Relaxed structures from a DFT study of the etch step *ReF5 + *F → ReF6(g) (the Re is an adatom, and takes F from the terrace) on Re(0001) with 8.6 F per nm² on its terrace

They can include metastable forms and reference structures, such as a clean host or a free molecule. Learned potentials proposed many of the starting structures, and made any amorphous part.

A slab (F14Re65), relaxed in r2SCAN+rVV10 with the first 32 atoms held:
79
Lattice="11.006 0 0 -5.503 9.5315 0 0 0 22.5" pbc="T T F"
Re 0 1.589 6
Re 2.752 1.589 6
Re 5.503 1.589 6
Re 8.255 1.589 6
Re -1.376 3.971 6
Re 1.376 3.971 6
Re 4.127 3.971 6
Re 6.879 3.971 6
Re -2.752 6.354 6
Re 0 6.354 6
Re 2.752 6.354 6
Re 5.503 6.354 6
Re -4.127 8.737 6
Re -1.376 8.737 6
Re 1.376 8.737 6
Re 4.127 8.737 6
Re 1.376 0.794 8.226
Re 4.127 0.794 8.226
Re 6.879 0.794 8.226
Re 9.63 0.794 8.226
Re 0 3.177 8.226
Re 2.752 3.177 8.226
Re 5.503 3.177 8.226
Re 8.255 3.177 8.226
Re -1.376 5.56 8.226
Re 1.376 5.56 8.226
Re 4.127 5.56 8.226
Re 6.879 5.56 8.226
Re -2.752 7.943 8.226
Re 0 7.943 8.226
Re 2.752 7.943 8.226
Re 5.503 7.943 8.226
Re 0.013 1.581 10.488
Re 2.756 1.602 10.53
Re 5.497 1.592 10.525
Re 8.248 1.611 10.546
Re -1.398 3.966 10.547
Re 1.393 3.955 10.474
Re 4.119 3.976 10.508
Re -2.758 6.358 10.526
Re -0.002 6.37 10.53
Re 2.757 6.351 10.523
Re 5.494 6.359 10.508
Re -4.137 8.727 10.528
Re -1.358 8.727 10.515
Re 1.361 8.732 10.53
Re 4.149 8.73 10.474
Re 6.877 3.973 10.573
Re 9.626 0.764 12.531
Re 0.023 3.197 12.531
Re 1.478 0.735 12.618
Re 4.066 0.725 12.605
Re 6.895 0.77 12.579
Re 5.436 3.253 12.593
Re 1.3 5.457 12.649
Re -1.345 5.556 12.58
Re 4.095 5.579 12.626
Re 6.779 5.578 12.594
Re -2.723 8.029 12.6
Re 2.803 8.06 12.649
Re 2.76 3.184 12.744
Re 0.042 7.918 12.681
Re 5.502 7.932 12.742
Re 8.243 3.184 12.805
F 0.059 1.554 13.993
F 5.442 1.567 14.015
F -2.764 6.418 14.013
F 8.22 1.562 14.194
F -1.372 4.014 14.197
F 6.773 4.032 14.198
F 2.707 0.041 14.297
F 2.755 2.966 14.63
F 5.689 8.043 14.629
Re 1.996 6.79 14.652
F 0.967 5.11 14.786
F 3.735 5.788 14.78
F 2.937 8.521 14.785
F 0.279 7.782 14.866
F 2.121 6.719 16.531

A slab (F14Re65), relaxed in r2SCAN+rVV10 with the first 32 atoms held:
79
Lattice="11.006 0 0 -5.503 9.5315 0 0 0 22.5" pbc="T T F"
Re 0 1.589 6
Re 2.752 1.589 6
Re 5.503 1.589 6
Re 8.255 1.589 6
Re -1.376 3.971 6
Re 1.376 3.971 6
Re 4.127 3.971 6
Re 6.879 3.971 6
Re -2.752 6.354 6
Re 0 6.354 6
Re 2.752 6.354 6
Re 5.503 6.354 6
Re -4.127 8.737 6
Re -1.376 8.737 6
Re 1.376 8.737 6
Re 4.127 8.737 6
Re 1.376 0.794 8.226
Re 4.127 0.794 8.226
Re 6.879 0.794 8.226
Re 9.63 0.794 8.226
Re 0 3.177 8.226
Re 2.752 3.177 8.226
Re 5.503 3.177 8.226
Re 8.255 3.177 8.226
Re -1.376 5.56 8.226
Re 1.376 5.56 8.226
Re 4.127 5.56 8.226
Re 6.879 5.56 8.226
Re -2.752 7.943 8.226
Re 0 7.943 8.226
Re 2.752 7.943 8.226
Re 5.503 7.943 8.226
Re 4.12 3.98 10.439
Re 0.016 1.569 10.503
Re 2.741 1.575 10.532
Re 5.507 1.567 10.484
Re 8.268 1.581 10.526
Re -1.379 3.963 10.457
Re 1.372 3.98 10.538
Re 6.899 3.986 10.521
Re -2.784 6.386 10.494
Re 0.014 6.357 10.503
Re 2.734 6.355 10.524
Re 5.529 6.371 10.519
Re 1.375 8.733 10.523
Re -4.127 8.76 10.513
Re 4.122 8.75 10.54
Re -1.369 8.753 10.56
Re -1.452 5.516 12.436
Re 5.49 3.148 12.463
Re 4.177 5.552 12.499
Re 1.389 0.908 12.648
Re 6.913 0.87 12.597
Re -2.657 7.884 12.632
Re 5.404 7.908 12.624
Re 4.145 0.836 12.734
Re 9.645 0.824 12.711
Re -0.11 3.141 12.667
Re 2.843 3.186 12.688
Re 1.36 5.56 12.663
Re -0.113 7.856 12.665
Re 2.856 7.876 12.665
Re 8.135 3.163 12.78
Re 6.835 5.483 12.841
F -4.12 8.672 13.983
F 1.362 8.701 14.01
F 7.15 2.232 14.341
F -2.707 4.749 14.268
F -1.404 7.525 14.349
F 4.135 7.533 14.343
F 5.672 5.199 14.427
F 4.224 0.68 14.617
F 9.535 0.691 14.6
Re 1.368 3.498 14.675
F 1.377 1.516 14.821
F -0.587 3.387 14.8
F 3.334 3.443 14.798
F 1.35 5.468 14.84
F 1.381 3.415 16.56

A slab (F14Re65, net moment 1.1 μB), relaxed in r2SCAN+rVV10 with the first 32 atoms held:
79
Lattice="11.006 0 0 -5.503 9.5315 0 0 0 22.5" pbc="T T F"
Re 0 1.589 6
Re 2.752 1.589 6
Re 5.503 1.589 6
Re 8.255 1.589 6
Re -1.376 3.971 6
Re 1.376 3.971 6
Re 4.127 3.971 6
Re 6.879 3.971 6
Re -2.752 6.354 6
Re 0 6.354 6
Re 2.752 6.354 6
Re 5.503 6.354 6
Re -4.127 8.737 6
Re -1.376 8.737 6
Re 1.376 8.737 6
Re 4.127 8.737 6
Re 1.376 0.794 8.226
Re 4.127 0.794 8.226
Re 6.879 0.794 8.226
Re 9.63 0.794 8.226
Re 0 3.177 8.226
Re 2.752 3.177 8.226
Re 5.503 3.177 8.226
Re 8.255 3.177 8.226
Re -1.376 5.56 8.226
Re 1.376 5.56 8.226
Re 4.127 5.56 8.226
Re 6.879 5.56 8.226
Re -2.752 7.943 8.226
Re 0 7.943 8.226
Re 2.752 7.943 8.226
Re 5.503 7.943 8.226
Re 4.122 3.978 10.444
Re 0.015 1.565 10.503
Re 2.739 1.572 10.533
Re 5.505 1.567 10.484
Re 8.268 1.579 10.526
Re -1.378 3.961 10.46
Re 1.372 3.975 10.532
Re 6.9 3.986 10.522
Re -2.784 6.386 10.494
Re 0.013 6.355 10.505
Re 2.734 6.353 10.527
Re 5.529 6.37 10.521
Re 1.374 8.731 10.525
Re 4.122 8.749 10.541
Re -4.129 8.757 10.512
Re -1.37 8.752 10.563
Re -1.455 5.518 12.439
Re 5.495 3.151 12.463
Re 4.173 5.553 12.503
Re 6.912 0.868 12.594
Re -0.117 3.144 12.644
Re -2.661 7.884 12.632
Re 5.403 7.906 12.623
Re 4.145 0.839 12.735
Re 9.643 0.827 12.714
Re 1.387 0.902 12.657
Re 2.849 3.186 12.665
Re 1.356 5.555 12.669
Re -0.118 7.853 12.668
Re 2.855 7.876 12.666
Re 8.138 3.158 12.783
Re 6.831 5.491 12.85
F -4.124 8.668 13.988
F 1.36 8.7 14.009
F 7.131 2.251 14.34
F -2.697 4.753 14.266
F 4.135 7.521 14.343
F 5.698 5.2 14.447
F -1.407 7.526 14.352
F 4.232 0.683 14.617
F 9.532 0.685 14.603
Re 1.369 3.507 14.702
F 1.377 1.516 14.803
F -0.592 3.384 14.771
F 3.34 3.426 14.774
F 1.346 5.49 14.83
F 1.38 3.438 16.582

A slab (F14Re65), relaxed in r2SCAN+rVV10 with the first 32 atoms held:
79
Lattice="11.006 0 0 -5.503 9.5315 0 0 0 22.5" pbc="T T F"
Re 0 1.589 6
Re 2.752 1.589 6
Re 5.503 1.589 6
Re 8.255 1.589 6
Re -1.376 3.971 6
Re 1.376 3.971 6
Re 4.127 3.971 6
Re 6.879 3.971 6
Re -2.752 6.354 6
Re 0 6.354 6
Re 2.752 6.354 6
Re 5.503 6.354 6
Re -4.127 8.737 6
Re -1.376 8.737 6
Re 1.376 8.737 6
Re 4.127 8.737 6
Re 1.376 0.794 8.226
Re 4.127 0.794 8.226
Re 6.879 0.794 8.226
Re 9.63 0.794 8.226
Re 0 3.177 8.226
Re 2.752 3.177 8.226
Re 5.503 3.177 8.226
Re 8.255 3.177 8.226
Re -1.376 5.56 8.226
Re 1.376 5.56 8.226
Re 4.127 5.56 8.226
Re 6.879 5.56 8.226
Re -2.752 7.943 8.226
Re 0 7.943 8.226
Re 2.752 7.943 8.226
Re 5.503 7.943 8.226
Re -1.37 3.961 10.45
Re 4.116 3.974 10.42
Re 0.015 1.569 10.505
Re 2.741 1.576 10.535
Re 5.503 1.566 10.486
Re 8.274 1.581 10.524
Re 1.373 3.978 10.534
Re 6.901 3.983 10.502
Re 5.529 6.343 10.534
Re -2.791 6.374 10.511
Re 0.013 6.358 10.497
Re 2.732 6.351 10.517
Re 1.372 8.737 10.52
Re -4.132 8.754 10.532
Re 4.125 8.755 10.533
Re -1.371 8.751 10.556
Re -1.449 5.503 12.44
Re 5.52 3.225 12.468
Re 4.138 5.602 12.539
Re 6.901 0.896 12.59
Re -2.637 7.903 12.628
Re 2.829 7.881 12.622
Re 5.408 7.884 12.58
Re 9.639 0.794 12.736
Re 1.385 0.906 12.651
Re 4.153 0.854 12.725
Re -0.121 3.12 12.66
Re 2.878 3.199 12.68
Re 8.138 3.169 12.747
Re 1.341 5.538 12.656
Re -0.112 7.849 12.671
Re 6.887 5.553 13.011
F -4.132 8.68 13.958
F 1.359 8.709 13.996
F 7.077 2.278 14.318
F -2.547 4.666 14.269
F 3.997 7.054 14.279
F -1.387 7.586 14.36
F 9.514 0.609 14.62
F 4.263 0.736 14.61
Re 1.383 3.481 14.664
F 1.396 1.502 14.816
F -0.563 3.297 14.795
F 3.347 3.45 14.807
F 1.375 5.455 14.824
F 6.425 6.063 14.754
F 1.391 3.432 16.549

A slab (F14Re65, net moment 1.1 μB), relaxed in r2SCAN+rVV10 with the first 32 atoms held:
79
Lattice="11.006 0 0 -5.503 9.5315 0 0 0 22.5" pbc="T T F"
Re 0 1.589 6
Re 2.752 1.589 6
Re 5.503 1.589 6
Re 8.255 1.589 6
Re -1.376 3.971 6
Re 1.376 3.971 6
Re 4.127 3.971 6
Re 6.879 3.971 6
Re -2.752 6.354 6
Re 0 6.354 6
Re 2.752 6.354 6
Re 5.503 6.354 6
Re -4.127 8.737 6
Re -1.376 8.737 6
Re 1.376 8.737 6
Re 4.127 8.737 6
Re 1.376 0.794 8.226
Re 4.127 0.794 8.226
Re 6.879 0.794 8.226
Re 9.63 0.794 8.226
Re 0 3.177 8.226
Re 2.752 3.177 8.226
Re 5.503 3.177 8.226
Re 8.255 3.177 8.226
Re -1.376 5.56 8.226
Re 1.376 5.56 8.226
Re 4.127 5.56 8.226
Re 6.879 5.56 8.226
Re -2.752 7.943 8.226
Re 0 7.943 8.226
Re 2.752 7.943 8.226
Re 5.503 7.943 8.226
Re 4.117 3.973 10.424
Re 0.015 1.565 10.505
Re 2.739 1.574 10.534
Re 5.503 1.565 10.487
Re 8.273 1.579 10.526
Re -1.371 3.96 10.454
Re 1.372 3.973 10.53
Re 6.902 3.983 10.501
Re 2.732 6.349 10.521
Re 5.527 6.341 10.536
Re -2.792 6.373 10.512
Re 0.012 6.357 10.499
Re 1.371 8.737 10.522
Re -4.133 8.752 10.532
Re 4.124 8.753 10.533
Re -1.373 8.75 10.558
Re -1.451 5.505 12.444
Re 5.521 3.231 12.465
Re 4.134 5.604 12.545
Re 6.901 0.896 12.592
Re -0.124 3.124 12.64
Re -2.638 7.904 12.629
Re 2.828 7.882 12.624
Re 5.41 7.885 12.578
Re 9.639 0.796 12.735
Re 1.385 0.903 12.662
Re 4.155 0.859 12.724
Re 2.881 3.197 12.659
Re 1.337 5.535 12.662
Re -0.114 7.848 12.673
Re 8.138 3.166 12.751
Re 6.884 5.555 13.012
F -4.134 8.679 13.962
F 1.356 8.711 13.997
F 7.091 2.272 14.324
F -2.555 4.668 14.271
F 3.988 7.042 14.28
F -1.389 7.586 14.362
F 9.519 0.61 14.619
F 4.273 0.733 14.608
Re 1.384 3.485 14.694
F 1.401 1.501 14.807
F -0.567 3.307 14.772
F 3.352 3.428 14.786
F 1.366 5.471 14.817
F 6.428 6.075 14.754
F 1.392 3.448 16.574

A slab (F14Re65, net moment 1.2 μB), relaxed in r2SCAN+rVV10 with the first 32 atoms held:
79
Lattice="11.006 0 0 -5.503 9.5315 0 0 0 22.5" pbc="T T F"
Re 0 1.589 6
Re 2.752 1.589 6
Re 5.503 1.589 6
Re 8.255 1.589 6
Re -1.376 3.971 6
Re 1.376 3.971 6
Re 4.127 3.971 6
Re 6.879 3.971 6
Re -2.752 6.354 6
Re 0 6.354 6
Re 2.752 6.354 6
Re 5.503 6.354 6
Re -4.127 8.737 6
Re -1.376 8.737 6
Re 1.376 8.737 6
Re 4.127 8.737 6
Re 1.376 0.794 8.226
Re 4.127 0.794 8.226
Re 6.879 0.794 8.226
Re 9.63 0.794 8.226
Re 0 3.177 8.226
Re 2.752 3.177 8.226
Re 5.503 3.177 8.226
Re 8.255 3.177 8.226
Re -1.376 5.56 8.226
Re 1.376 5.56 8.226
Re 4.127 5.56 8.226
Re 6.879 5.56 8.226
Re -2.752 7.943 8.226
Re 0 7.943 8.226
Re 2.752 7.943 8.226
Re 5.503 7.943 8.226
Re 0.014 1.581 10.487
Re 2.756 1.601 10.529
Re 5.497 1.593 10.528
Re 8.246 1.609 10.549
Re -1.397 3.968 10.549
Re 1.392 3.955 10.475
Re 4.116 3.977 10.512
Re -2.758 6.357 10.528
Re -0.004 6.369 10.531
Re 2.757 6.351 10.523
Re 5.493 6.361 10.512
Re -4.136 8.727 10.53
Re -1.359 8.727 10.514
Re 1.361 8.733 10.53
Re 4.15 8.732 10.475
Re 6.875 3.973 10.573
Re 9.63 0.762 12.529
Re 0.028 3.193 12.529
Re 1.478 0.735 12.619
Re 4.068 0.726 12.602
Re 6.896 0.768 12.584
Re 5.438 3.254 12.595
Re 1.297 5.456 12.633
Re -1.344 5.56 12.584
Re 4.091 5.581 12.634
Re 6.78 5.579 12.595
Re -2.721 8.03 12.604
Re 2.802 8.063 12.633
Re 2.762 3.184 12.745
Re 0.043 7.918 12.682
Re 5.502 7.931 12.747
Re 8.244 3.182 12.802
F 0.06 1.555 13.995
F 5.443 1.566 14.017
F -2.76 6.418 14.017
F 8.227 1.557 14.192
F -1.361 4.016 14.19
F 6.779 4.032 14.199
F 2.69 0.027 14.298
F 2.77 2.966 14.632
F 5.693 8.034 14.633
Re 2.033 6.769 14.686
F 0.986 5.103 14.779
F 3.759 5.773 14.806
F 2.95 8.511 14.778
F 0.307 7.766 14.858
F 2.103 6.73 16.568

A slab (F8Re64), relaxed in r2SCAN+rVV10 with the first 32 atoms held:
72
Lattice="11.006 0 0 -5.503 9.5315 0 0 0 22.5" pbc="T T F"
Re 0 1.589 6
Re 2.752 1.589 6
Re 5.503 1.589 6
Re 8.255 1.589 6
Re -1.376 3.971 6
Re 1.376 3.971 6
Re 4.127 3.971 6
Re 6.879 3.971 6
Re -2.752 6.354 6
Re 0 6.354 6
Re 2.752 6.354 6
Re 5.503 6.354 6
Re -4.127 8.737 6
Re -1.376 8.737 6
Re 1.376 8.737 6
Re 4.127 8.737 6
Re 1.376 0.794 8.226
Re 4.127 0.794 8.226
Re 6.879 0.794 8.226
Re 9.63 0.794 8.226
Re 0 3.177 8.226
Re 2.752 3.177 8.226
Re 5.503 3.177 8.226
Re 8.255 3.177 8.226
Re -1.376 5.56 8.226
Re 1.376 5.56 8.226
Re 4.127 5.56 8.226
Re 6.879 5.56 8.226
Re -2.752 7.943 8.226
Re 0 7.943 8.226
Re 2.752 7.943 8.226
Re 5.503 7.943 8.226
Re 0.003 1.587 10.515
Re 5.5 1.587 10.533
Re 8.254 1.592 10.539
Re 1.378 3.957 10.509
Re 4.125 3.956 10.502
Re -0.009 6.357 10.512
Re 2.752 6.353 10.479
Re 5.514 6.362 10.507
Re -4.16 8.73 10.546
Re -1.374 8.738 10.504
Re 1.369 8.738 10.504
Re 4.138 8.736 10.517
Re 2.75 1.618 10.551
Re -1.386 3.973 10.567
Re 6.887 3.968 10.558
Re -2.754 6.355 10.553
Re 4.104 5.573 12.548
Re 1.471 0.739 12.609
Re 4.062 0.722 12.619
Re 6.937 0.744 12.618
Re 9.574 0.749 12.592
Re 0.034 3.225 12.574
Re 5.457 3.23 12.584
Re 1.411 5.565 12.565
Re 6.796 5.58 12.616
Re 0.033 7.912 12.582
Re 2.75 7.943 12.569
Re -2.732 8.038 12.594
Re 8.255 3.117 12.707
Re -1.285 5.582 12.662
Re 2.751 3.238 12.803
Re 5.459 7.902 12.815
F 0.032 1.543 14.009
F 5.472 1.551 14.034
F -2.75 6.434 14.046
F -1.344 3.958 14.177
F 6.843 3.965 14.154
F 2.722 0.056 14.311
F 2.739 2.904 14.678
F 5.735 8.112 14.687

A slab (F14Re65), relaxed in r2SCAN+rVV10 with the first 32 atoms held:
79
Lattice="11.006 0 0 -5.503 9.5315 0 0 0 22.5" pbc="T T F"
Re 0 1.589 6
Re 2.752 1.589 6
Re 5.503 1.589 6
Re 8.255 1.589 6
Re -1.376 3.971 6
Re 1.376 3.971 6
Re 4.127 3.971 6
Re 6.879 3.971 6
Re -2.752 6.354 6
Re 0 6.354 6
Re 2.752 6.354 6
Re 5.503 6.354 6
Re -4.127 8.737 6
Re -1.376 8.737 6
Re 1.376 8.737 6
Re 4.127 8.737 6
Re 1.376 0.794 8.226
Re 4.127 0.794 8.226
Re 6.879 0.794 8.226
Re 9.63 0.794 8.226
Re 0 3.177 8.226
Re 2.752 3.177 8.226
Re 5.503 3.177 8.226
Re 8.255 3.177 8.226
Re -1.376 5.56 8.226
Re 1.376 5.56 8.226
Re 4.127 5.56 8.226
Re 6.879 5.56 8.226
Re -2.752 7.943 8.226
Re 0 7.943 8.226
Re 2.752 7.943 8.226
Re 5.503 7.943 8.226
Re 2.745 1.598 10.491
Re 5.509 1.598 10.491
Re -1.376 3.977 10.53
Re 1.376 3.98 10.541
Re 4.127 3.963 10.517
Re 6.878 3.98 10.541
Re -2.747 6.348 10.541
Re -0.005 6.348 10.541
Re 2.721 6.344 10.501
Re 5.533 6.344 10.5
Re -4.119 8.743 10.514
Re -1.376 8.713 10.505
Re 1.367 8.743 10.514
Re 4.127 8.768 10.52
Re -0.009 1.592 10.557
Re 8.263 1.592 10.557
Re 4.127 0.802 12.465
Re 2.765 7.945 12.541
Re 5.489 7.944 12.539
Re 0.064 3.14 12.589
Re 8.19 3.141 12.589
Re -1.376 5.548 12.559
Re 4.128 5.681 12.616
Re -2.788 8.047 12.649
Re 0.037 8.047 12.649
Re 1.464 0.732 12.665
Re 6.79 0.732 12.663
Re 2.738 3.162 12.677
Re 5.517 3.162 12.676
Re 1.471 5.512 12.682
Re 6.784 5.512 12.683
Re 9.629 0.73 12.775
F -2.761 6.391 14.041
F 0.011 6.392 14.041
F -1.376 3.929 14.055
F 0.112 1.586 14.152
F 8.142 1.588 14.151
F 4.114 8.748 14.25
F -3.161 9.294 14.371
F 0.409 9.295 14.371
Re 4.128 4.259 14.726
F 4.129 6.216 14.745
F 2.897 2.74 14.844
F 5.358 2.74 14.844
F 2.18 4.98 14.782
F 6.077 4.98 14.779
F 4.129 4.403 16.627

A slab (F14Re65), relaxed in r2SCAN+rVV10 with the first 32 atoms held:
79
Lattice="11.006 0 0 -5.503 9.5315 0 0 0 22.5" pbc="T T F"
Re 0 1.589 6
Re 2.752 1.589 6
Re 5.503 1.589 6
Re 8.255 1.589 6
Re -1.376 3.971 6
Re 1.376 3.971 6
Re 4.127 3.971 6
Re 6.879 3.971 6
Re -2.752 6.354 6
Re 0 6.354 6
Re 2.752 6.354 6
Re 5.503 6.354 6
Re -4.127 8.737 6
Re -1.376 8.737 6
Re 1.376 8.737 6
Re 4.127 8.737 6
Re 1.376 0.794 8.226
Re 4.127 0.794 8.226
Re 6.879 0.794 8.226
Re 9.63 0.794 8.226
Re 0 3.177 8.226
Re 2.752 3.177 8.226
Re 5.503 3.177 8.226
Re 8.255 3.177 8.226
Re -1.376 5.56 8.226
Re 1.376 5.56 8.226
Re 4.127 5.56 8.226
Re 6.879 5.56 8.226
Re -2.752 7.943 8.226
Re 0 7.943 8.226
Re 2.752 7.943 8.226
Re 5.503 7.943 8.226
Re -0.004 1.601 10.547
Re 2.744 1.601 10.493
Re 5.51 1.602 10.478
Re 8.264 1.592 10.547
Re -1.375 3.969 10.546
Re 1.375 3.981 10.547
Re 4.125 3.965 10.512
Re 0 6.349 10.542
Re 2.722 6.348 10.506
Re 5.53 6.341 10.492
Re -2.744 6.352 10.539
Re -4.117 8.749 10.505
Re -1.377 8.712 10.498
Re 1.389 8.726 10.542
Re 4.122 8.75 10.493
Re 6.881 3.983 10.555
Re 4.134 0.803 12.459
Re 5.491 7.943 12.526
Re 6.776 0.743 12.627
Re 9.642 0.707 12.623
Re 0.063 3.177 12.635
Re 8.199 3.171 12.631
Re -1.376 5.539 12.552
Re 4.137 5.695 12.604
Re 0.006 8.067 12.642
Re 1.455 0.716 12.657
Re 2.741 3.161 12.681
Re 5.515 3.162 12.668
Re 1.476 5.507 12.678
Re 6.794 5.508 12.7
Re -2.793 8.048 12.652
Re 2.773 7.969 12.706
F -2.747 6.402 14.047
F 0.013 6.403 14.024
F 8.181 1.546 14.075
F 0.067 1.556 14.099
F -1.373 3.941 14.11
F 0.201 9.426 14.312
F -3.162 9.301 14.374
F 2.522 8.137 14.59
Re 4.143 4.259 14.718
F 4.208 6.205 14.748
F 2.897 2.749 14.838
F 5.359 2.726 14.823
F 2.218 5.011 14.775
F 6.125 4.951 14.756
F 4.166 4.381 16.62

A slab (F14Re65), relaxed in r2SCAN+rVV10 with the first 32 atoms held:
79
Lattice="11.006 0 0 -5.503 9.5315 0 0 0 22.5" pbc="T T F"
Re 0 1.589 6
Re 2.752 1.589 6
Re 5.503 1.589 6
Re 8.255 1.589 6
Re -1.376 3.971 6
Re 1.376 3.971 6
Re 4.127 3.971 6
Re 6.879 3.971 6
Re -2.752 6.354 6
Re 0 6.354 6
Re 2.752 6.354 6
Re 5.503 6.354 6
Re -4.127 8.737 6
Re -1.376 8.737 6
Re 1.376 8.737 6
Re 4.127 8.737 6
Re 1.376 0.794 8.226
Re 4.127 0.794 8.226
Re 6.879 0.794 8.226
Re 9.63 0.794 8.226
Re 0 3.177 8.226
Re 2.752 3.177 8.226
Re 5.503 3.177 8.226
Re 8.255 3.177 8.226
Re -1.376 5.56 8.226
Re 1.376 5.56 8.226
Re 4.127 5.56 8.226
Re 6.879 5.56 8.226
Re -2.752 7.943 8.226
Re 0 7.943 8.226
Re 2.752 7.943 8.226
Re 5.503 7.943 8.226
Re -0.025 1.585 10.548
Re 2.76 1.609 10.483
Re 5.504 1.599 10.502
Re 1.365 3.985 10.537
Re 4.137 3.979 10.512
Re 6.88 3.969 10.518
Re 2.723 6.342 10.49
Re 5.526 6.346 10.453
Re -2.738 6.353 10.531
Re -4.103 8.735 10.507
Re -1.375 8.733 10.539
Re 1.364 8.729 10.526
Re 4.124 8.742 10.505
Re 8.266 1.592 10.552
Re -1.377 3.954 10.569
Re -0.005 6.348 10.56
Re 4.095 0.802 12.54
Re 6.909 0.842 12.535
Re 6.834 5.527 12.541
Re 5.55 7.943 12.529
Re 1.337 0.814 12.56
Re 4.123 5.701 12.598
Re -0.046 7.949 12.639
Re 2.802 7.938 12.561
Re 2.76 3.127 12.661
Re 5.499 3.103 12.664
Re 0.074 3.197 12.735
Re 8.235 3.26 12.733
Re -1.48 5.481 12.652
Re 1.478 5.499 12.666
Re -2.844 7.877 12.742
Re 9.725 0.707 12.765
F -0.036 6.318 14.044
F 1.413 8.721 14.048
F -1.417 8.767 14.146
F 8.232 1.631 14.151
F 0.066 0.673 14.347
F -4.149 7.845 14.331
F -2.256 4.461 14.365
F 0.014 3.268 14.618
Re 4.165 4.332 14.718
F 2.217 5.041 14.743
F 4.143 6.316 14.701
F 2.939 2.812 14.836
F 5.36 2.768 14.832
F 6.053 5.002 14.822
F 4.143 4.541 16.605
